Relaxed structures from a DFT study of S substituting for Cu at the coincidence interface of Al-terminated θ-CuAl2(001) with Ti(0001)

They can include metastable forms and reference structures, such as a clean host or a free molecule. Learned potentials proposed many of the starting structures, and made any amorphous part.

A periodic cell (Al60Cu29STi60), relaxed in r2SCAN with the first 33 atoms held:
150
Lattice="6.0007 6.0007 0 -12.0015 6.0007 0 -1.7239 -0.3663 21.6312" pbc="T T T"
Cu -4.832 5.656 0.276
Al -7.832 8.625 0.277
Al -4.163 10.399 0.41
Al -1.536 2.36 0.466
Ti 0.922 6.165 18.392
Ti -7.492 8.605 18.368
Ti -3.84 4.972 18.502
Ti -0.301 1.353 18.566
Ti -6.139 2.636 18.611
Ti 3.599 5.186 18.623
Ti -8.747 3.722 18.656
Ti -0.957 4.064 18.813
Ti -9.323 6.45 18.86
Ti -4.796 7.582 18.874
Ti 1.766 3.114 19.14
Ti -6.548 5.341 19.232
Ti -2.065 6.854 19.246
Ti -3.009 1.9 19.301
Ti -5.499 10.45 19.293
Cu -2.578 4.207 20.701
Cu 0.561 7.338 20.675
Cu -8.02 9.751 20.707
Al -4.906 3.702 20.839
Cu -11.01 6.674 20.825
Al 1.985 5.353 20.946
Al -6.831 7.6 20.859
Al -1.377 0.163 21.082
Al -0.518 2.738 21.098
Al -9.131 5.097 21.092
Al -7.426 2.849 21.201
Al -4.099 6.186 21.247
Cu -3.94 8.69 21.194
Al -0.828 5.589 21.53
Cu -3.837 7.817 1.313
Cu -6.894 10.86 1.311
Cu -1.035 4.838 1.372
Cu -10.024 7.776 1.386
Cu 2.029 7.752 1.367
Cu -6.752 4.529 1.488
Al -7.916 6.699 2.386
Al -3.046 3.817 2.541
Al -5.999 8.704 2.467
Al 0.039 2.782 2.619
Al 3.008 3.84 2.555
Al 1.058 5.74 2.63
Al -1.972 6.809 2.591
Al 4.087 6.781 2.636
Al -2.863 9.756 2.621
Al -10.853 5.713 2.666
Al -4.931 5.813 2.718
Al 0.009 8.611 2.692
Cu -3.934 1.774 3.75
Cu -1.003 4.774 3.742
Cu -6.925 10.754 3.733
Cu -6.966 4.802 3.84
Cu -9.927 7.771 3.774
Cu -3.983 7.847 3.781
Al 1.076 3.846 4.924
Al -3.076 5.771 4.924
Al -0.025 6.86 4.944
Al -7.921 8.769 4.949
Al 0.009 0.824 4.953
Al -1.919 2.708 4.958
Al -4.909 3.835 4.951
Al 2.989 5.718 4.969
Al -8.991 5.76 5.004
Al -6.042 6.891 4.998
Al -1.932 8.752 5.032
Al -4.913 9.847 4.983
Cu -3.974 1.78 6.147
Cu -1.028 4.816 6.093
Cu -6.959 4.806 6.23
Cu -9.978 7.821 6.178
Cu -3.995 7.849 6.213
Cu -6.916 10.775 6.172
Al -1.859 0.776 7.236
Al -3.121 3.918 7.22
Al 1.091 5.602 7.166
Al -1.969 6.874 7.221
Al -5.961 2.734 7.271
Al -0.089 2.786 7.281
Al 3.118 3.79 7.364
Al -10.878 5.763 7.38
Al -4.995 5.872 7.36
Al -7.906 6.861 7.356
Al -5.965 8.773 7.447
Al -2.918 9.806 7.488
Cu -1.083 4.954 8.491
Cu -10.004 7.871 8.61
Cu -6.851 4.663 8.688
Cu -6.878 10.787 8.715
Cu -3.9 7.817 8.758
S -3.386 1.3 9.017
Al -0.242 1.119 9.535
Al -1.4 8.192 9.548
Al -3.453 5.547 9.618
Al -8.832 5.874 9.732
Al -4.7 10.041 9.676
Al -2.155 3.226 9.839
Al 0.542 3.66 9.796
Al 0.574 6.361 9.78
Al -7.831 8.577 9.762
Al -4.994 3.278 9.94
Al 2.975 4.916 9.898
Al -5.952 6.671 9.878
Ti -1.474 5.537 11.403
Ti -10.226 7.853 11.406
Ti -3.215 1.194 11.466
Ti -7.051 4.325 11.515
Ti -3.15 8.179 11.558
Ti -6.641 11.559 11.62
Ti -5.848 8.824 11.81
Ti 1.245 4.915 11.998
Ti -7.744 6.955 11.959
Ti -0.826 2.466 12.09
Ti -3.487 3.896 12.066
Ti -0.01 7.622 12.069
Ti -9.773 4.901 12.157
Ti -4.775 6.099 12.347
Ti -8.376 9.607 12.407
Ti -2.056 6.988 13.925
Ti -5.596 3.417 14.017
Ti -0.945 4.501 14.005
Ti 3.822 5.723 14.011
Ti -3.14 2.228 14.12
Ti 1.499 3.311 14.123
Ti -9.408 6.862 14.072
Ti -4.481 8.106 14.144
Ti -5.719 10.542 14.094
Ti -8.323 3.625 14.187
Ti -6.821 5.763 14.177
Ti 1.184 6.064 14.418
Ti -0.034 1.169 14.485
Ti -7.159 8.338 14.552
Ti -3.544 4.882 14.678
Ti -0.268 7.556 16.033
Ti -8.66 9.928 16.119
Ti -9.823 5.037 16.209
Ti -1.435 2.749 16.332
Ti -5.071 6.343 16.356
Ti -3.01 0.598 16.515
Ti -6.655 4.156 16.566
Ti 0.745 4.222 16.632
Ti -1.721 5.424 16.633
Ti -10.206 7.708 16.627
Ti -4.137 3.004 16.693
Ti -12.492 5.405 16.685
Ti -7.704 6.583 16.664
Ti -2.891 7.891 16.687
Ti -5.388 8.989 16.651

A periodic cell (Al60Cu29STi60), relaxed in r2SCAN with the first 33 atoms held:
150
Lattice="6.0007 6.0007 0 -12.0015 6.0007 0 -1.7239 -0.3663 21.6312" pbc="T T T"
Cu -4.832 5.656 0.276
Al -7.832 8.625 0.277
Al -4.163 10.399 0.41
Al -1.536 2.36 0.466
Ti 0.922 6.165 18.392
Ti -7.492 8.605 18.368
Ti -3.84 4.972 18.502
Ti -0.301 1.353 18.566
Ti -6.139 2.636 18.611
Ti 3.599 5.186 18.623
Ti -8.747 3.722 18.656
Ti -0.957 4.064 18.813
Ti -9.323 6.45 18.86
Ti -4.796 7.582 18.874
Ti 1.766 3.114 19.14
Ti -6.548 5.341 19.232
Ti -2.065 6.854 19.246
Ti -3.009 1.9 19.301
Ti -5.499 10.45 19.293
Cu -2.578 4.207 20.701
Cu 0.561 7.338 20.675
Cu -8.02 9.751 20.707
Al -4.906 3.702 20.839
Cu -11.01 6.674 20.825
Al 1.985 5.353 20.946
Al -6.831 7.6 20.859
Al -1.377 0.163 21.082
Al -0.518 2.738 21.098
Al -9.131 5.097 21.092
Al -7.426 2.849 21.201
Al -4.099 6.186 21.247
Cu -3.94 8.69 21.194
Al -0.828 5.589 21.53
Cu -3.816 7.776 1.299
Cu -6.891 10.823 1.294
Cu -1.014 4.784 1.391
Cu -10.031 7.745 1.387
Cu 2.067 7.675 1.387
Cu -6.734 4.484 1.471
Al -7.899 6.642 2.355
Al -5.976 8.643 2.417
Al 0.041 2.728 2.641
Al -2.998 3.733 2.592
Al 3.004 3.769 2.578
Al 1.05 5.682 2.649
Al -1.954 6.75 2.597
Al 4.123 6.724 2.63
Al -2.841 9.699 2.59
Al -10.851 5.654 2.653
Al -4.889 5.718 2.712
Al 0.035 8.558 2.694
Cu -3.972 7.772 3.747
Cu -6.915 10.654 3.704
Cu -6.935 4.722 3.819
Cu -0.976 4.721 3.787
Cu -9.912 7.679 3.77
Cu 2.085 7.693 3.788
Al -0.003 0.72 4.924
Al 3.004 5.58 4.903
Al -3.038 5.709 4.942
Al -4.913 9.749 4.938
Al -1.876 2.655 4.952
Al -4.861 3.755 4.98
Al 1.087 3.759 4.978
Al -8.97 5.644 4.97
Al -6.021 6.8 4.966
Al -0.001 6.761 4.997
Al -7.918 8.642 4.954
Al -1.907 8.662 4.993
Cu -6.95 10.638 6.136
Cu -3.906 1.645 6.16
Cu -6.91 4.69 6.195
Cu -1.007 4.724 6.179
Cu -9.979 7.669 6.168
Cu -3.98 7.778 6.193
Al -1.835 0.644 7.142
Al -10.874 5.541 7.19
Al -1.987 6.861 7.237
Al -5.895 2.61 7.301
Al -0.03 2.67 7.258
Al -3.1 3.786 7.278
Al 1.132 5.527 7.29
Al -4.98 5.814 7.278
Al -7.936 6.693 7.344
Al 3.05 3.621 7.364
Al -5.986 8.64 7.376
Al -2.869 9.655 7.416
Cu -3.658 1.478 8.548
Cu -1.196 5.007 8.581
Cu -10.097 7.549 8.635
Cu -6.811 4.529 8.652
Cu -6.903 10.619 8.678
Al -0.753 1.188 9.526
Al -3.841 5.385 9.642
Al -1.505 8.265 9.616
Al 0.525 3.589 9.737
Al 2.943 5.159 9.73
Al -6.108 6.809 9.665
Al -2.322 3.254 9.845
Al 0.514 6.36 9.794
Al -8.075 8.616 9.783
Al -4.981 2.977 9.913
Al -10.933 5.304 9.865
Al -8.52 5.821 9.901
S -3.911 7.876 10.207
Ti -3.322 1.196 11.449
Ti -6.616 4.556 11.417
Ti -1.624 5.548 11.367
Ti -10.367 7.7 11.424
Ti -5.669 9.141 11.396
Ti -12.779 5.797 11.767
Ti 1.127 4.866 11.963
Ti -7.459 7.215 12.025
Ti -0.982 2.588 12.107
Ti -3.682 3.963 12.052
Ti -0.042 7.577 12.143
Ti -2.657 8.699 12.05
Ti -4.69 6.422 12.175
Ti -9.596 5.045 12.307
Ti -8.399 9.695 12.346
Ti -5.702 3.406 14.013
Ti -0.983 4.542 13.977
Ti -2.128 7.003 14.032
Ti -3.208 2.262 14.108
Ti 1.501 3.35 14.095
Ti -6.771 5.794 14.134
Ti 3.791 5.762 14.051
Ti -9.312 6.947 14.109
Ti -4.531 8.236 14.091
Ti -5.715 10.624 14.06
Ti -0.005 1.218 14.44
Ti 1.156 6.073 14.409
Ti -8.372 3.68 14.563
Ti -7.155 8.423 14.555
Ti -3.619 4.897 14.668
Ti -0.279 7.563 16.069
Ti -8.682 9.951 16.141
Ti -1.448 2.757 16.3
Ti -9.892 5.139 16.299
Ti -5.071 6.394 16.357
Ti -3.031 0.623 16.524
Ti -6.622 4.193 16.59
Ti 0.721 4.237 16.613
Ti -1.745 5.412 16.622
Ti -10.215 7.757 16.635
Ti -5.386 9.031 16.644
Ti -4.135 3.018 16.693
Ti -12.535 5.445 16.657
Ti -7.712 6.607 16.655
Ti -2.898 7.857 16.733

A periodic cell (Al60Cu29STi60), relaxed in r2SCAN with the first 33 atoms held:
150
Lattice="6.0007 6.0007 0 -12.0015 6.0007 0 -1.7239 -0.3663 21.6312" pbc="T T T"
Cu -4.832 5.656 0.276
Al -7.832 8.625 0.277
Al -4.163 10.399 0.41
Al -1.536 2.36 0.466
Ti 0.922 6.165 18.392
Ti -7.492 8.605 18.368
Ti -3.84 4.972 18.502
Ti -0.301 1.353 18.566
Ti -6.139 2.636 18.611
Ti 3.599 5.186 18.623
Ti -8.747 3.722 18.656
Ti -0.957 4.064 18.813
Ti -9.323 6.45 18.86
Ti -4.796 7.582 18.874
Ti 1.766 3.114 19.14
Ti -6.548 5.341 19.232
Ti -2.065 6.854 19.246
Ti -3.009 1.9 19.301
Ti -5.499 10.45 19.293
Cu -2.578 4.207 20.701
Cu 0.561 7.338 20.675
Cu -8.02 9.751 20.707
Al -4.906 3.702 20.839
Cu -11.01 6.674 20.825
Al 1.985 5.353 20.946
Al -6.831 7.6 20.859
Al -1.377 0.163 21.082
Al -0.518 2.738 21.098
Al -9.131 5.097 21.092
Al -7.426 2.849 21.201
Al -4.099 6.186 21.247
Cu -3.94 8.69 21.194
Al -0.828 5.589 21.53
Cu -3.84 7.789 1.292
Cu -6.899 10.852 1.295
Cu -1.063 4.816 1.385
Cu 2.02 7.733 1.385
Cu -10.045 7.767 1.382
Cu -6.75 4.499 1.482
Al -7.93 6.66 2.347
Al -6.009 8.671 2.426
Al 0.019 2.767 2.633
Al -3.042 3.773 2.591
Al 2.982 3.819 2.551
Al -10.858 5.686 2.649
Al 1.025 5.723 2.645
Al -1.991 6.776 2.595
Al 4.084 6.758 2.633
Al -2.873 9.713 2.599
Al -4.945 5.75 2.721
Al 0.003 8.582 2.71
Cu -4.023 7.791 3.738
Cu -6.935 10.709 3.703
Cu -6.988 4.759 3.839
Cu -1.008 4.753 3.777
Cu -9.945 7.739 3.755
Cu 2.061 7.733 3.795
Al -0.019 0.778 4.941
Al -3.107 5.71 4.914
Al 3.002 5.656 4.933
Al -7.94 8.711 4.925
Al -4.944 9.792 4.93
Al -1.919 2.695 4.98
Al -4.936 3.771 5.004
Al 1.071 3.837 4.961
Al -9.034 5.72 4.971
Al -6.09 6.817 4.999
Al -0.022 6.819 4.975
Al -1.959 8.68 4.966
Cu -1.048 4.804 6.148
Cu -3.96 1.702 6.194
Cu -7.019 4.718 6.219
Cu -4.063 7.747 6.159
Cu -10.011 7.779 6.155
Cu -6.934 10.717 6.153
Al -2.011 6.912 7.149
Al -1.849 0.684 7.222
Al -0.091 2.781 7.246
Al -3.16 9.834 7.181
Al 3.12 3.699 7.296
Al -3.145 3.833 7.294
Al 1.122 5.593 7.27
Al -5.956 2.691 7.357
Al -5.072 5.744 7.379
Al -11.061 5.801 7.378
Al -8.048 6.748 7.378
Al -6.085 8.711 7.351
Cu -1.221 5.073 8.529
Cu -3.66 1.549 8.598
Cu -10.185 7.829 8.62
Cu -7.139 4.597 8.676
Cu -4.093 7.801 8.667
Al -0.453 1.216 9.607
Al 2.792 5.002 9.637
Al -1.507 7.999 9.577
Al -3.558 5.643 9.704
Al -7.932 8.603 9.658
Al -2.297 3.255 9.814
Al 0.355 3.746 9.774
Al 0.561 6.423 9.796
Al -6.101 6.652 9.819
Al -3.445 9.792 9.818
Al -5.065 3.216 9.919
Al -8.916 6.191 9.981
S -6.756 10.793 10.202
Ti -3.273 1.235 11.427
Ti -1.511 5.522 11.384
Ti -10.207 8.186 11.412
Ti -5.592 9.043 11.424
Ti -7.071 4.415 11.472
Ti -3.048 7.972 11.732
Ti 1.236 4.968 11.962
Ti -7.525 7.289 12.024
Ti -0.941 2.628 12.121
Ti -3.598 3.925 12.058
Ti -12.017 6.107 12.064
Ti -0.043 7.601 12.138
Ti -8.209 9.961 12.168
Ti -9.605 4.83 12.295
Ti -4.948 6.124 12.332
Ti -5.639 3.42 14.029
Ti -0.896 4.542 14.026
Ti 3.881 5.867 13.962
Ti -9.408 6.895 14.038
Ti -2.073 6.963 14.047
Ti -3.175 2.277 14.122
Ti 1.631 3.393 14.06
Ti -4.592 8.108 14.06
Ti -5.72 10.568 14.122
Ti -6.915 5.741 14.18
Ti -8.367 3.537 14.356
Ti 1.221 6.094 14.414
Ti -0.001 1.29 14.6
Ti -7.224 8.382 14.558
Ti -3.565 4.889 14.651
Ti -0.268 7.556 16.05
Ti -8.643 9.991 16.139
Ti -9.822 5.083 16.229
Ti -5.077 6.355 16.334
Ti -1.458 2.781 16.363
Ti -2.994 0.632 16.521
Ti -6.654 4.164 16.576
Ti 0.748 4.236 16.608
Ti -1.73 5.423 16.637
Ti -10.171 7.752 16.63
Ti -5.392 9.002 16.623
Ti -4.155 3.02 16.694
Ti -12.474 5.423 16.701
Ti -7.698 6.596 16.673
Ti -2.904 7.862 16.708

A slab (Al60Cu29STi60, net moment 4 μB), relaxed in r2SCAN with the first 33 atoms held:
150
Lattice="6.0007 6.0007 0 -12.0015 6.0007 0 0 0 32.61" pbc="T T F"
Ti -7.492 8.605 13.248
Ti 0.922 6.165 13.272
Ti -0.301 1.353 13.446
Ti -3.84 4.972 13.382
Ti 3.599 5.186 13.503
Ti -0.138 8.637 13.491
Ti -2.746 9.723 13.536
Ti -0.957 4.064 13.693
Ti -9.323 6.45 13.74
Ti -4.796 7.582 13.754
Ti 1.766 3.114 14.02
Ti -6.548 5.341 14.112
Ti -2.065 6.854 14.126
Ti -3.009 1.9 14.181
Ti -5.499 10.45 14.173
Cu -2.578 4.207 15.581
Cu 0.561 7.338 15.555
Cu -8.02 9.751 15.587
Al -4.906 3.702 15.719
Cu -11.01 6.674 15.705
Al -6.831 7.6 15.739
Al 1.985 5.353 15.826
Al -0.518 2.738 15.978
Al -9.131 5.097 15.972
Al 4.624 6.164 15.962
Al -4.099 6.186 16.127
Cu -3.94 8.69 16.074
Al -1.425 8.85 16.081
Al -0.828 5.589 16.41
Cu -6.556 5.29 16.787
Al -9.556 8.259 16.788
Al -5.887 10.033 16.922
Al -3.26 1.994 16.977
S -5.01 11.496 5.173
Ti -5.753 9.329 6.428
Ti -2.184 5.607 6.499
Ti 1.335 1.654 6.631
Ti -6.972 4.218 6.645
Ti 5.163 5.917 6.637
Ti 0.697 4.668 6.652
Ti 2.431 6.78 6.674
Ti -2.98 8.34 6.721
Ti -3.945 3.623 6.803
Ti -7.601 7.159 6.799
Ti -1.294 2.545 7.09
Ti 3.479 3.702 7.117
Ti -9.651 4.953 7.097
Ti -0.209 7.27 7.122
Ti -4.897 6.178 7.173
Ti -5.738 3.268 8.893
Ti 1.492 3.333 8.9
Ti -1.042 4.492 8.87
Ti 3.774 5.686 8.924
Ti -9.336 6.896 8.943
Ti -4.616 8.164 8.925
Ti -3.247 2.18 9.029
Ti -6.832 5.759 9.001
Ti -2.153 6.986 8.998
Ti -5.694 10.643 8.953
Ti 1.134 6 9.204
Ti -2.422 9.643 9.245
Ti -0.04 1.236 9.275
Ti -7.2 8.433 9.284
Ti -3.657 4.835 9.368
Ti 3.3 3.896 11.02
Ti -0.286 7.496 10.978
Ti -1.486 2.711 11.198
Ti -9.871 5.092 11.162
Ti -5.067 6.355 11.177
Ti 2.931 6.585 11.404
Ti -6.68 4.17 11.454
Ti 0.69 4.208 11.467
Ti -1.808 5.375 11.473
Ti -7.712 6.623 11.502
Ti -10.235 7.721 11.493
Ti -5.428 9.004 11.486
Ti -6.538 11.441 11.524
Ti -4.17 3.019 11.563
Ti -2.921 7.875 11.604
Cu 3.396 4.49 17.811
Cu -5.535 7.424 17.825
Cu 0.262 1.41 17.888
Cu -2.711 4.449 17.914
Cu 0.312 7.399 17.9
Cu -2.45 10.146 17.99
Al -9.612 6.31 18.86
Al -7.685 8.32 18.941
Al -1.668 2.403 19.143
Al -4.703 3.426 19.116
Al 1.28 3.481 19.051
Al -3.663 6.409 19.117
Al 2.369 6.401 19.134
Al -4.548 9.358 19.109
Al -6.604 5.39 19.235
Al -0.655 5.386 19.166
Al -1.694 8.242 19.24
Al -6.547 11.337 19.16
Cu 3.373 4.375 20.215
Cu 0.381 1.391 20.252
Cu -8.652 4.411 20.346
Cu -2.671 4.396 20.322
Cu -5.668 7.438 20.277
Cu 0.37 7.4 20.311
Al -9.614 8.372 21.431
Al -6.616 9.45 21.449
Al -3.605 2.358 21.515
Al -6.606 3.452 21.538
Al -0.607 3.46 21.497
Al 1.302 5.343 21.474
Al -10.685 5.367 21.477
Al -4.715 5.369 21.508
Al -1.703 6.447 21.523
Al 4.299 6.446 21.452
Al -7.715 6.468 21.52
Al -3.601 8.347 21.537
Cu 0.342 1.403 22.654
Cu -8.666 4.413 22.74
Cu -2.656 4.405 22.727
Cu 3.347 4.412 22.668
Cu -5.654 7.409 22.687
Cu 0.339 7.411 22.707
Al -7.752 8.357 23.747
Al -6.613 11.335 23.748
Al 1.319 3.46 23.757
Al 2.427 6.457 23.755
Al -1.67 2.35 23.872
Al -4.702 3.45 23.899
Al -6.615 5.379 23.894
Al -0.582 5.367 23.867
Al -9.657 6.461 23.886
Al -3.605 6.463 23.871
Al -1.702 8.368 23.898
Al -4.729 9.446 23.866
Cu 0.333 1.397 25.141
Cu -8.697 4.449 25.222
Cu -2.624 4.364 25.199
Cu -5.687 7.445 25.157
Cu 0.365 7.382 25.173
Al -0.396 3.577 26.044
Al 1.578 5.327 26.049
Al -3.475 2.161 26.056
Al 2.367 2.582 26.081
Al -6.56 3.504 26.13
Al -4.725 5.362 26.128
Al 4.29 6.206 26.054
Al -1.739 6.481 26.118
Al -7.834 6.651 26.058
Al -3.582 8.313 26.113
Al -6.913 9.478 26.052
Al -4.933 11.222 26.054

A slab (Al60Cu29STi60, net moment 6.5 μB), relaxed in r2SCAN with the first 33 atoms held:
150
Lattice="6.0007 6.0007 0 -12.0015 6.0007 0 0 0 32.61" pbc="T T F"
Ti -7.492 8.605 13.248
Ti 0.922 6.165 13.272
Ti -0.301 1.353 13.446
Ti -3.84 4.972 13.382
Ti 3.599 5.186 13.503
Ti -0.138 8.637 13.491
Ti -2.746 9.723 13.536
Ti -0.957 4.064 13.693
Ti -9.323 6.45 13.74
Ti -4.796 7.582 13.754
Ti 1.766 3.114 14.02
Ti -6.548 5.341 14.112
Ti -2.065 6.854 14.126
Ti -3.009 1.9 14.181
Ti -5.499 10.45 14.173
Cu -2.578 4.207 15.581
Cu 0.561 7.338 15.555
Cu -8.02 9.751 15.587
Al -4.906 3.702 15.719
Cu -11.01 6.674 15.705
Al -6.831 7.6 15.739
Al 1.985 5.353 15.826
Al -0.518 2.738 15.978
Al -9.131 5.097 15.972
Al 4.624 6.164 15.962
Al -4.099 6.186 16.127
Cu -3.94 8.69 16.074
Al -1.425 8.85 16.081
Al -0.828 5.589 16.41
Cu -6.556 5.29 16.787
Al -9.556 8.259 16.788
Al -5.887 10.033 16.922
Al -3.26 1.994 16.977
Ti -2.15 5.58 6.498
Ti -7.034 4.196 6.624
Ti 2.477 6.78 6.65
Ti 1.298 1.802 6.702
Ti 0.707 4.709 6.694
Ti 5.412 5.877 6.684
Ti -7.882 7.083 6.692
Ti -3.023 8.298 6.705
Ti -5.912 8.978 6.737
Ti -3.988 3.597 6.791
Ti -1.341 2.506 7.038
Ti -9.728 4.929 7.021
Ti 3.45 3.723 7.108
Ti -0.163 7.312 7.094
Ti -4.891 6.175 7.159
Ti -5.763 3.295 8.895
Ti -1.035 4.471 8.863
Ti 3.783 5.667 8.859
Ti -6.856 5.791 8.934
Ti -3.252 2.195 9.022
Ti 1.504 3.342 8.954
Ti -9.432 6.827 8.951
Ti -2.108 6.992 8.964
Ti -4.589 8.092 8.999
Ti -5.668 10.605 8.95
Ti 1.141 6.019 9.184
Ti -7.256 8.429 9.25
Ti -2.457 9.676 9.19
Ti -0.115 1.259 9.263
Ti -3.657 4.854 9.35
Ti 3.293 3.898 11.038
Ti -0.283 7.497 10.979
Ti -1.501 2.715 11.234
Ti -9.888 5.05 11.232
Ti -5.097 6.323 11.204
Ti -6.716 4.165 11.436
Ti 2.92 6.586 11.38
Ti 0.681 4.22 11.47
Ti -1.818 5.38 11.461
Ti -7.74 6.628 11.467
Ti -10.269 7.713 11.486
Ti -5.464 8.985 11.486
Ti -6.549 11.445 11.508
Ti -4.184 3.031 11.552
Ti -2.936 7.879 11.587
Cu 3.395 4.488 17.812
Cu -5.537 7.425 17.829
Cu 0.259 1.407 17.887
Cu -2.715 4.457 17.91
Cu 0.305 7.405 17.895
Cu -2.452 10.151 17.991
Al -9.61 6.316 18.874
Al 1.279 3.48 19.048
Al -7.685 8.322 18.953
Al -1.672 2.402 19.14
Al -4.711 3.432 19.105
Al -3.665 6.416 19.123
Al 2.366 6.403 19.129
Al -4.546 9.354 19.114
Al -6.609 5.402 19.236
Al -0.652 5.388 19.164
Al -1.698 8.245 19.24
Al -6.549 11.332 19.161
Cu 0.38 1.385 20.248
Cu 3.372 4.377 20.217
Cu -2.676 4.403 20.313
Cu -5.669 7.442 20.294
Cu 0.367 7.408 20.301
Cu -8.652 4.414 20.35
Al -9.612 8.37 21.414
Al -3.599 2.359 21.497
Al -6.6 3.456 21.533
Al -0.608 3.464 21.479
Al -10.696 5.354 21.487
Al -4.714 5.379 21.515
Al 1.303 5.35 21.462
Al 4.309 6.435 21.467
Al -7.703 6.465 21.525
Al -1.712 6.463 21.515
Al -6.617 9.457 21.47
Al -3.617 8.366 21.561
Cu 0.338 1.4 22.639
Cu -8.661 4.41 22.745
Cu -2.659 4.415 22.715
Cu 3.346 4.416 22.667
Cu -5.65 7.421 22.719
Cu 0.349 7.414 22.696
Al 1.322 3.466 23.735
Al 2.452 6.482 23.722
Al -7.749 8.369 23.745
Al -1.654 2.372 23.849
Al -0.574 5.367 23.835
Al -9.631 6.479 23.815
Al -4.684 3.437 23.906
Al -6.601 5.371 23.906
Al 5.33 5.369 23.873
Al -3.597 6.453 23.889
Al -1.68 8.353 23.886
Al -4.745 9.489 23.927
Cu 0.355 1.438 25.09
Cu -8.668 4.416 25.221
Cu -2.61 4.354 25.193
Cu 0.431 7.339 25.163
Cu -5.665 7.445 25.198
Al -3.389 2.103 26.033
Al -0.362 3.619 26.031
Al 1.735 5.285 26.025
Al -6.939 9.423 26.04
Al 2.362 2.546 26.067
Al -6.541 3.429 26.141
Al -4.733 5.314 26.125
Al -10.672 5.455 26.11
Al -1.655 6.433 26.131
Al -7.827 6.618 26.066
Al -3.499 8.249 26.102
Al 4.478 6.261 26.29
S -6.186 10.802 27.722

A slab (Al60Cu30Ti60, net moment 6.3 μB), relaxed in r2SCAN with the first 33 atoms held:
150
Lattice="6.0007 6.0007 0 -12.0015 6.0007 0 0 0 32.61" pbc="T T F"
Ti -7.492 8.605 13.248
Ti 0.922 6.165 13.272
Ti -0.301 1.353 13.446
Ti -3.84 4.972 13.382
Ti 3.599 5.186 13.503
Ti -0.138 8.637 13.491
Ti -2.746 9.723 13.536
Ti -0.957 4.064 13.693
Ti -9.323 6.45 13.74
Ti -4.796 7.582 13.754
Ti 1.766 3.114 14.02
Ti -6.548 5.341 14.112
Ti -2.065 6.854 14.126
Ti -3.009 1.9 14.181
Ti -5.499 10.45 14.173
Cu -2.578 4.207 15.581
Cu 0.561 7.338 15.555
Cu -8.02 9.751 15.587
Al -4.906 3.702 15.719
Cu -11.01 6.674 15.705
Al -6.831 7.6 15.739
Al 1.985 5.353 15.826
Al -0.518 2.738 15.978
Al -9.131 5.097 15.972
Al 4.624 6.164 15.962
Al -4.099 6.186 16.127
Cu -3.94 8.69 16.074
Al -1.425 8.85 16.081
Al -0.828 5.589 16.41
Cu -6.556 5.29 16.787
Al -9.556 8.259 16.788
Al -5.887 10.033 16.922
Al -3.26 1.994 16.977
Ti -2.155 5.578 6.501
Ti -7.041 4.194 6.626
Ti 2.472 6.779 6.65
Ti 1.295 1.802 6.703
Ti 0.704 4.708 6.695
Ti 5.409 5.876 6.684
Ti -7.886 7.08 6.693
Ti -3.029 8.296 6.705
Ti -5.917 8.978 6.738
Ti -3.994 3.594 6.789
Ti -1.345 2.505 7.037
Ti -9.733 4.927 7.021
Ti 3.446 3.721 7.107
Ti -0.168 7.311 7.094
Ti -4.897 6.172 7.159
Ti -5.767 3.294 8.896
Ti -1.038 4.47 8.864
Ti 3.779 5.666 8.858
Ti -6.86 5.79 8.936
Ti -3.256 2.195 9.022
Ti 1.501 3.341 8.955
Ti -9.436 6.825 8.951
Ti -2.111 6.992 8.966
Ti -4.593 8.09 8.998
Ti -5.671 10.605 8.951
Ti 1.137 6.019 9.185
Ti -2.461 9.675 9.191
Ti -0.119 1.259 9.264
Ti -3.661 4.854 9.347
Ti -7.261 8.429 9.25
Ti 3.291 3.899 11.039
Ti -0.285 7.497 10.979
Ti -1.503 2.716 11.234
Ti -9.889 5.05 11.234
Ti -5.098 6.322 11.204
Ti -6.72 4.165 11.437
Ti 2.92 6.587 11.379
Ti 0.679 4.221 11.469
Ti -1.82 5.381 11.46
Ti -7.742 6.629 11.468
Ti -10.271 7.714 11.487
Ti -5.466 8.984 11.485
Ti -6.551 11.444 11.508
Ti -4.186 3.033 11.553
Ti -2.938 7.879 11.586
Cu 3.414 4.464 17.841
Cu -5.538 7.422 17.827
Cu 0.273 1.4 17.89
Cu -2.688 4.432 17.91
Cu 0.372 7.341 17.901
Cu -2.442 10.135 17.981
Al -9.6 6.293 18.847
Al -7.688 8.303 18.982
Al -1.65 2.374 19.147
Al -4.694 3.415 19.103
Al 1.337 3.456 19.092
Al -3.644 6.406 19.099
Al -4.544 9.354 19.104
Al -6.589 5.395 19.224
Al -0.618 5.355 19.156
Al 2.419 6.374 19.158
Al -1.661 8.215 19.192
Al -6.547 11.323 19.178
Cu 0.414 1.36 20.256
Cu -8.628 4.394 20.321
Cu -2.652 4.384 20.303
Cu 3.409 4.357 20.305
Cu -5.65 7.435 20.285
Cu 0.394 7.379 20.303
Al -0.55 3.461 21.435
Al -3.575 2.352 21.484
Al -6.567 3.437 21.501
Al -10.665 5.336 21.47
Al 1.36 5.333 21.498
Al -4.69 5.356 21.492
Al -1.677 6.435 21.488
Al 4.334 6.412 21.507
Al -7.691 6.461 21.514
Al -3.581 8.318 21.508
Al -9.581 8.362 21.48
Al -6.608 9.425 21.524
Cu 0.371 1.366 22.655
Cu -8.622 4.391 22.685
Cu -2.64 4.413 22.712
Cu -5.637 7.381 22.701
Cu 0.377 7.403 22.695
Cu 3.389 4.423 22.845
Al -1.603 2.427 23.712
Al 1.3 3.396 23.772
Al -6.577 5.32 23.847
Al -0.547 5.342 23.785
Al -3.572 6.426 23.849
Al -9.593 6.465 23.816
Al 2.409 6.556 23.785
Al -1.697 8.312 23.812
Al -4.627 9.402 23.829
Al -4.672 3.412 23.901
Al -7.676 8.344 23.899
Al -6.486 11.324 23.879
Cu -8.62 4.38 25.145
Cu 0.367 7.339 25.138
Cu 0.231 1.43 25.18
Cu -2.602 4.245 25.225
Cu -5.63 7.331 25.181
Al 3.234 4.606 25.482
Al -2.248 1.399 26.024
Al -0.114 3.886 26.017
Al -4.71 5.312 26.082
Al -1.674 6.362 26.109
Al -7.796 6.54 26.065
Al -3.482 8.232 26.095
Al -0.713 9.323 26.14
Al -6.27 9.387 26.129
Al 2.252 2.292 26.204
Al -10.435 5.514 26.243
Cu 5.209 5.612 26.498
Al -4.235 2.817 26.619
